Relaxed point defects in Zn3TeSe2 (Cc)

Each is one defect in a periodic cell, named by the atoms that it adds and removes. Nearby atoms may have rearranged, and its site needn't be the most stable one. Unless it was free, the lattice is the bulk crystal's, which may come from another functional.

Zn in place of one Se atom (Se15Te8Zn25, charge +3, atomic moments summing to 0.6 μB), loosely relaxed in r2SCAN+rVV10:
48
Lattice="-5.9021 6.1375 6.6801 -5.9021 -6.1375 6.6801 8.2771 6.1375 6.6813" pbc="T T T"
Zn -1.089 -1.004 3.246
Zn -1.028 3.051 3.336
Se -2.32 0.988 4.151
Se 1.222 3.041 4.274
Zn -3.438 -1.025 5.66
Zn -2.164 1.336 6.552
Zn -5.737 3.205 6.662
Zn 1.303 3.133 6.752
Zn 4.87 4.978 6.798
Zn -2.206 5.008 6.876
Se 3.638 3.004 7.523
Se 7.191 5.119 7.514
Te 0.113 0.973 7.599
Se -3.466 3.029 7.596
Se 0.124 5.12 7.581
Zn 3.622 2.875 9.942
Zn -0.149 5.129 9.994
Zn -3.35 2.963 10.054
Zn 3.61 7.374 10.085
Zn 0.12 9.075 10.051
Zn -6.949 1.048 10.178
Zn 0.114 1.162 10.193
Zn -3.363 7.278 10.179
Zn -3.613 -1.01 10.644
Se -8.214 3.151 10.813
Te 2.473 5.092 10.837
Te -1.089 -1.051 10.869
Se 2.438 1.003 10.892
Se -1.078 3.12 10.94
Te -4.597 5.092 10.882
Se -1.066 7.154 10.933
Se 2.416 9.283 10.903
Te -8.214 -1.056 10.954
Se -4.664 1.091 10.954
Zn -7.913 2.878 13.223
Zn 2.374 0.991 13.329
Zn -4.715 1.034 13.427
Zn -1.033 3.188 13.398
Zn 2.252 4.993 13.435
Zn -1.164 7.123 13.384
Zn -4.52 4.976 13.458
Te -2.233 1.036 14.211
Te -9.365 1.077 14.262
Se 1.29 2.981 14.258
Se -5.783 3.056 14.269
Se -2.236 5.118 14.256
Te 1.334 7.22 14.269
Zn -2.388 5.129 16.694

Zn in place of one Se atom (Se15Te8Zn25, charge -3, atomic moments summing to 0.6 μB), loosely relaxed in r2SCAN+rVV10:
48
Lattice="-5.9021 6.1375 6.6801 -5.9021 -6.1375 6.6801 8.2771 6.1375 6.6813" pbc="T T T"
Zn -0.646 2.745 3.226
Zn -1.118 -0.978 3.399
Zn 1.542 2.057 4.119
Se -2.313 1.045 4.152
Zn 1.422 3.122 6.495
Zn -2.285 1.123 6.614
Zn -5.808 -5.129 6.673
Zn -5.742 3.188 6.711
Zn -5.73 -1.178 6.761
Zn 4.853 4.963 6.808
Zn -2.242 5.068 6.837
Se -3.354 -0.99 7.283
Te 0.122 1.084 7.637
Se -3.461 3.041 7.598
Se 3.678 3.002 7.649
Se 7.189 5.135 7.566
Se 0.056 5.104 7.697
Zn -3.444 -1.943 9.521
Zn 3.719 2.947 10.078
Zn -0.157 5.238 10.115
Zn 0.116 9.084 10.117
Zn -6.897 1.082 10.194
Zn 0.102 1.116 10.225
Zn -3.578 3.015 10.176
Zn 3.646 7.25 10.165
Se -8.118 3.088 10.84
Te -8.084 -1.173 10.879
Te -1.151 -1.052 10.894
Se 2.487 0.981 10.891
Se -1.153 3.113 10.903
Te 2.397 5.07 10.854
Te -4.557 5.337 10.87
Se -1.224 7.235 10.933
Se 2.46 9.256 10.913
Se -4.614 0.937 10.954
Zn -5.042 -1.724 11.226
Zn -8.092 3.079 13.282
Zn -1.064 3.177 13.34
Zn -1.137 7.172 13.344
Zn -4.802 0.972 13.397
Zn -4.637 5.022 13.441
Se 1.255 3.005 14.133
Te -2.276 1.036 14.239
Se -2.273 5.129 14.23
Te 1.344 7.151 14.246
Se -5.807 3.035 14.281
Te -9.328 1.084 14.357
Zn -2.297 5.103 16.696

Zn in place of one Te atom (Se16Te7Zn25, charge +4), relaxed in r2SCAN+rVV10:
48
Lattice="-5.9021 6.1375 6.6801 -5.9021 -6.1375 6.6801 8.2771 6.1375 6.6813" pbc="T T T"
Zn -1.123 -0.803 3.311
Zn -0.939 2.706 3.325
Se 1.254 3.149 4.239
Se -2.332 1.019 4.305
Zn -1.936 -2.516 6.656
Zn -5.749 3.132 6.703
Zn 1.331 3.212 6.733
Zn -2.356 0.99 6.779
Zn -1.946 4.492 6.759
Zn -5.757 -1.136 6.854
Zn 4.832 4.997 6.86
Te 0.135 1.047 7.548
Se 3.634 3.003 7.541
Se -3.469 -1.025 7.641
Se 7.183 5.06 7.595
Se 0.129 5.154 7.624
Se -3.492 2.971 7.652
Zn 3.513 3.172 9.919
Zn -3.481 -1.003 10.089
Zn -6.771 1.179 10.13
Zn -0.128 1.162 10.079
Zn -3.344 2.943 10.106
Zn -0.04 5.123 10.066
Zn 0.14 9.114 10.074
Zn 3.649 7.291 10.159
Zn -3.398 7.287 10.664
Te -8.143 -1.093 10.933
Se 2.456 1.003 10.901
Te -4.626 5.068 10.9
Se -1.064 7.167 10.921
Te -1.048 -1.059 10.956
Se -4.556 1.009 10.952
Se -8.181 3.131 10.969
Se -1.083 3.147 10.981
Te 2.403 5.167 10.973
Se 2.423 9.212 10.961
Zn -9.384 1.095 11.319
Zn 1.804 0.988 13.248
Zn -4.684 1.003 13.37
Zn -1.058 3.163 13.439
Zn -1.158 7.126 13.394
Zn -4.57 4.967 13.537
Te -2.249 1.037 14.279
Se -5.783 2.976 14.295
Se 1.285 3.04 14.299
Se -2.256 5.117 14.252
Te 1.288 7.175 14.275
Zn -2.439 4.961 16.646

Zn in place of one Te atom (Se16Te7Zn25, charge -2), relaxed in r2SCAN+rVV10:
48
Lattice="-5.9021 6.1375 6.6801 -5.9021 -6.1375 6.6801 8.2771 6.1375 6.6813" pbc="T T T"
Zn -1.178 -1.105 3.384
Zn -1.038 3.05 3.436
Se 1.323 2.988 4.057
Se -2.271 1.016 4.171
Zn 1.328 3.136 6.488
Zn -2.421 0.998 6.612
Zn -5.782 3.22 6.727
Zn -5.798 -1.178 6.843
Zn 4.834 4.96 6.777
Zn -2.337 5.109 7.333
Te 0.06 1.043 7.44
Zn -2.425 -3.154 7.48
Se 3.601 2.994 7.518
Se 0.17 5.048 7.515
Se -3.499 -0.95 7.602
Se -3.489 2.949 7.575
Se 7.111 5.128 7.56
Zn -2.565 7.046 9.094
Zn 0.032 1.146 10.028
Zn 3.777 2.918 10.013
Zn -3.503 2.999 10.045
Zn 0.12 5.07 9.977
Zn 0.251 9.145 9.98
Zn -3.668 -1.018 10.061
Zn 3.689 7.289 10.136
Zn -7.028 1.163 10.205
Se 2.338 1.049 10.736
Te -4.529 5.293 10.691
Te -1.122 -1.056 10.852
Se -4.674 1.041 10.931
Se -1.127 3.131 10.858
Te 2.544 5.058 10.91
Se -0.897 7.143 10.856
Se 2.509 9.287 10.919
Te -8.21 -0.988 11.123
Se -8.204 3.092 11.074
Zn 2.328 1.047 13.259
Zn -1.049 3.2 13.332
Zn -4.565 5.035 13.297
Zn -1.187 7.141 13.338
Zn -4.758 1.014 13.393
Zn -9.609 0.95 13.711
Te -2.261 1.046 14.206
Se -5.762 3.089 14.201
Se -2.279 5.131 14.22
Se 1.195 3.036 14.272
Te 1.265 7.183 14.255
Zn -2.322 5.19 16.719

Zn in place of one Te atom (Se16Te7Zn25, charge -4), loosely relaxed in r2SCAN+rVV10:
48
Lattice="-5.9021 6.1375 6.6801 -5.9021 -6.1375 6.6801 8.2771 6.1375 6.6813" pbc="T T T"
Zn -1.14 -1.093 3.293
Zn -1.02 3.029 3.317
Se -2.248 1.006 4.186
Se 1.288 3.016 4.156
Zn 1.294 3.186 6.568
Zn -2.445 1.003 6.668
Zn -5.714 3.207 6.735
Zn -5.718 -1.193 6.825
Zn 4.839 4.952 6.783
Zn -5.59 -5.11 7.259
Te 0.062 1.045 7.49
Se 3.609 2.974 7.499
Se 7.136 5.11 7.508
Zn -2.394 5.408 7.548
Se -3.423 -1.041 7.586
Se -3.422 3.046 7.567
Se 0.149 5.093 7.58
Zn -3.606 7.215 8.793
Zn -3.653 -1.052 10.044
Zn 3.75 2.878 9.975
Zn -3.503 2.995 10.032
Zn 0.03 5.188 10.047
Zn 0.142 1.144 10.084
Zn 0.195 9.028 10.1
Zn -7.036 1.127 10.184
Zn 3.71 7.277 10.157
Se 2.422 1.021 10.848
Te -4.573 5.213 10.837
Se -1.133 7.154 10.845
Te -1.106 -1.051 10.861
Se -4.664 1.022 10.93
Se -8.183 3.139 10.886
Se -1.117 3.121 10.854
Te 2.517 5.055 10.887
Se 2.512 9.272 10.925
Te -8.164 -1.083 11.011
Zn -9.327 1.04 12.924
Zn -1.051 3.223 13.32
Zn -1.119 7.143 13.256
Zn -4.748 1.004 13.409
Zn -4.595 4.984 13.404
Te -2.232 1.05 14.214
Zn -8.255 2.781 14.161
Se 1.209 3.044 14.194
Se -2.267 5.155 14.21
Te 1.334 7.164 14.229
Se -5.726 3.039 14.32
Zn -2.293 5.195 16.693

Zn in place of one Te atom (Se16Te7Zn25, charge +3, atomic moments summing to 0.5 μB), relaxed in r2SCAN+rVV10:
48
Lattice="-5.9021 6.1375 6.6801 -5.9021 -6.1375 6.6801 8.2771 6.1375 6.6813" pbc="T T T"
Zn -1.188 -0.898 3.341
Zn -1.017 2.854 3.389
Se 1.25 3.159 4.232
Se -2.316 1.026 4.286
Zn -2.076 -2.712 6.645
Zn -5.777 3.163 6.658
Zn 1.34 3.2 6.726
Zn -1.981 4.529 6.732
Zn -5.776 -1.126 6.817
Zn -2.34 0.968 6.752
Zn 4.879 5.014 6.823
Se 3.651 3.029 7.52
Se -3.474 -1.045 7.601
Te 0.147 1.035 7.568
Se -3.499 2.958 7.602
Se 7.23 5.119 7.579
Se 0.117 5.151 7.598
Zn 3.62 3.055 9.931
Zn 0.127 9.112 10.036
Zn -3.499 -0.996 10.053
Zn -6.858 1.172 10.111
Zn 0.044 1.152 10.145
Zn -3.345 2.925 10.062
Zn -0.022 5.107 10.06
Zn 3.652 7.279 10.164
Zn -3.419 7.287 10.616
Te -8.223 -0.969 10.936
Te -1.057 -1.05 10.917
Se -4.599 1.011 10.906
Se 2.49 1.025 10.869
Se -8.216 3.086 10.903
Se -1.082 3.12 10.941
Te -4.635 5.058 10.85
Te 2.44 5.105 10.921
Se -1.078 7.158 10.89
Se 2.424 9.237 10.902
Zn -9.452 1.148 12.317
Zn -4.676 1.002 13.338
Zn 2.119 1.039 13.312
Zn -1.038 3.155 13.399
Zn -1.177 7.136 13.375
Zn -4.597 4.953 13.484
Se -5.826 2.958 14.246
Se -2.27 5.104 14.213
Te 1.281 7.188 14.235
Te -2.243 1.037 14.265
Se 1.292 3.052 14.309
Zn -2.435 5.048 16.631

Zn in place of one Te atom (Se16Te7Zn25, charge -1, atomic moments summing to 0.6 μB), relaxed in r2SCAN+rVV10:
48
Lattice="-5.9021 6.1375 6.6801 -5.9021 -6.1375 6.6801 8.2771 6.1375 6.6813" pbc="T T T"
Zn -1.19 -0.947 3.272
Zn -1.023 3.096 3.488
Se 1.34 2.923 4.025
Se -2.281 1.076 4.193
Zn 1.353 3.13 6.46
Zn -2.388 1.015 6.646
Zn -5.861 -4.985 6.654
Zn -2.361 -2.961 6.728
Zn -5.783 3.213 6.72
Zn -5.79 -1.13 6.84
Zn 4.873 4.994 6.777
Zn -2.288 5.098 7.285
Te 0.095 1.063 7.491
Se 3.62 3.022 7.497
Se 0.184 5.04 7.52
Se 7.192 5.204 7.503
Se -3.477 -0.955 7.565
Se -3.489 2.968 7.59
Zn -2.843 6.403 9.386
Zn -3.622 -1.098 10.032
Zn 3.729 2.958 9.967
Zn 0.107 5.083 9.989
Zn 0.16 9.104 9.964
Zn 0.079 1.163 10.088
Zn -3.499 2.898 10.054
Zn 3.673 7.304 10.139
Zn -7.014 1.159 10.192
Se 2.4 1.077 10.832
Te -4.617 5.118 10.849
Se -1.018 7.121 10.835
Te -1.101 -1.051 10.852
Se -4.677 0.952 10.917
Se -1.131 3.134 10.877
Se -8.171 3.196 10.87
Te 2.528 5.076 10.915
Se 2.444 9.272 10.908
Te -8.244 -0.925 11.197
Zn -1.208 7.139 13.321
Zn -4.76 1.004 13.38
Zn -1.035 3.196 13.35
Zn -4.574 5.003 13.474
Zn -9.429 1.153 13.877
Te -2.263 1.053 14.214
Se -5.847 3.038 14.19
Se 1.214 3.093 14.321
Se -2.26 5.126 14.27
Te 1.246 7.2 14.252
Zn -2.355 5.173 16.761

Zn in place of one Te atom (Se16Te7Zn25, charge -3, atomic moments summing to 0.5 μB), loosely relaxed in r2SCAN+rVV10:
48
Lattice="-5.9021 6.1375 6.6801 -5.9021 -6.1375 6.6801 8.2771 6.1375 6.6813" pbc="T T T"
Zn -1.184 -1.091 3.325
Zn -1.049 3.043 3.362
Se 1.295 2.996 4.09
Se -2.267 1.015 4.182
Zn 1.298 3.151 6.507
Zn -2.46 1.003 6.643
Zn -5.867 -5.137 6.663
Zn -5.743 3.21 6.735
Zn -5.752 -1.204 6.838
Zn 4.817 4.939 6.78
Zn -2.314 5.241 7.357
Te 0.039 1.048 7.454
Se 3.592 2.968 7.513
Se 0.183 5.069 7.547
Se 7.105 5.107 7.524
Se -3.455 -1.004 7.593
Se -3.452 3.009 7.573
Zn -2.897 7.155 9.177
Zn -3.663 -1.039 10.045
Zn 0.043 1.146 10.04
Zn 3.762 2.904 10.007
Zn -3.509 3 10.034
Zn 0.079 5.116 10.008
Zn 0.225 9.095 10.039
Zn 3.698 7.288 10.147
Zn -7.036 1.147 10.207
Te -4.564 5.258 10.748
Se 2.341 1.034 10.756
Te -1.124 -1.06 10.855
Se -4.668 1.031 10.93
Se -1.133 3.132 10.858
Te 2.527 5.06 10.903
Se -0.989 7.141 10.873
Se 2.506 9.281 10.926
Se -8.193 3.124 10.978
Te -8.186 -1.036 11.069
Zn -1.054 3.218 13.331
Zn -4.585 5.032 13.334
Zn -1.132 7.139 13.326
Zn -4.747 1.015 13.396
Zn -9.506 1.021 13.573
Zn -8.22 2.91 14.079
Te -2.245 1.048 14.211
Se 1.2 3.018 14.219
Se -2.281 5.148 14.219
Se -5.714 3.076 14.265
Te 1.32 7.167 14.255
Zn -2.307 5.189 16.716

One interstitial Zn atom (Se32Te16Zn49, charge +2), relaxed in r2SCAN+rVV10:
97
Lattice="-4.7147 0 13.3608 7.0896 -12.275 0.0006 7.0896 12.275 0.0006" pbc="T T T"
Zn 7.226 -2.966 -0.001
Zn 7.213 -7.276 0.12
Zn 10.579 -1.152 0.084
Zn 3.783 -1.143 0.071
Zn 7.222 4.985 0.113
Se 5.973 -9.229 0.901
Se 9.528 -7.147 0.893
Te 6.006 -5.082 0.894
Se 9.517 -3.152 0.902
Se 2.452 -3.125 0.894
Se 6.036 -1.011 0.898
Se 13.076 -1.006 0.856
Te 2.478 1.102 0.863
Te 9.542 1.074 0.897
Se 6.004 3.006 0.892
Se 9.527 5.113 0.897
Te 5.973 7.148 0.898
Zn 1.246 -1.097 1.67
Zn 6.041 -9.298 3.362
Zn 2.554 -3.246 3.449
Zn 9.579 -3.177 3.368
Zn 5.916 -1.004 3.354
Zn 6.054 2.969 3.364
Zn 2.366 5.135 3.358
Zn 9.449 5.12 3.359
Zn 5.798 11.275 3.404
Zn 6.046 -4.998 3.492
Zn 9.571 1.146 3.495
Zn 2.533 1.227 3.529
Zn 6.034 7.278 3.492
Te 4.815 -7.176 4.228
Se 8.364 -5.121 4.223
Se 4.834 -3.01 4.241
Te 8.367 -1.046 4.234
Se 4.835 1.017 4.232
Se 11.897 1.044 4.236
Se 1.249 3.142 4.237
Se 8.35 3.12 4.23
Te 4.82 5.09 4.229
Se 8.351 7.142 4.235
Se 4.797 9.244 4.236
Te 1.262 -1.02 4.299
Zn 4.71 -11.259 6.698
Zn 1.196 -5.143 6.698
Zn 8.266 -5.128 6.682
Zn 4.878 -2.971 6.706
Zn 4.728 1.021 6.694
Zn 1.34 3.207 6.704
Zn 8.417 3.179 6.696
Zn 4.863 9.316 6.703
Zn 4.862 -7.285 6.825
Zn 8.403 -1.147 6.828
Zn 4.866 4.985 6.825
Zn 1.32 -1.151 7.05
Te 3.642 7.177 7.535
Se 3.628 -9.254 7.569
Se 7.181 -7.148 7.561
Te 3.649 -5.093 7.565
Se 0.076 -3.145 7.575
Se 7.177 -3.123 7.561
Se 3.665 -1.016 7.572
Se 10.729 -1.015 7.554
Te 7.189 1.048 7.556
Te 0.094 1.072 7.557
Se 3.632 3.018 7.571
Se 7.185 5.119 7.558
Zn 3.682 -9.299 10.024
Zn 0.159 -3.192 10.043
Zn 7.219 -3.207 10.01
Zn 3.554 -1.012 10.036
Zn 3.694 2.963 10.031
Zn 0 5.127 10.008
Zn 7.093 5.118 10.003
Zn 3.541 11.267 9.998
Zn 7.22 1.168 10.147
Zn 3.678 7.26 10.116
Zn 3.684 -4.99 10.159
Zn 0.155 1.14 10.16
Se 2.45 9.246 10.843
Te 2.458 -7.175 10.897
Se 6.003 -5.134 10.898
Se 2.455 -3.016 10.908
Te 6.027 -1.05 10.882
Te -1.086 -1.049 10.875
Se 2.472 1.014 10.897
Se 9.551 1.02 10.871
Se -1.094 3.109 10.89
Se 5.992 3.128 10.906
Te 2.456 5.089 10.891
Se 5.996 7.15 10.875
Zn 2.432 9.191 13.249
Zn 2.319 -11.165 13.283
Zn -1.105 -5.27 13.291
Zn 5.899 -5.133 13.338
Zn 2.379 1.01 13.342
Zn -0.919 3.36 13.298
Zn 6.055 3.191 13.356
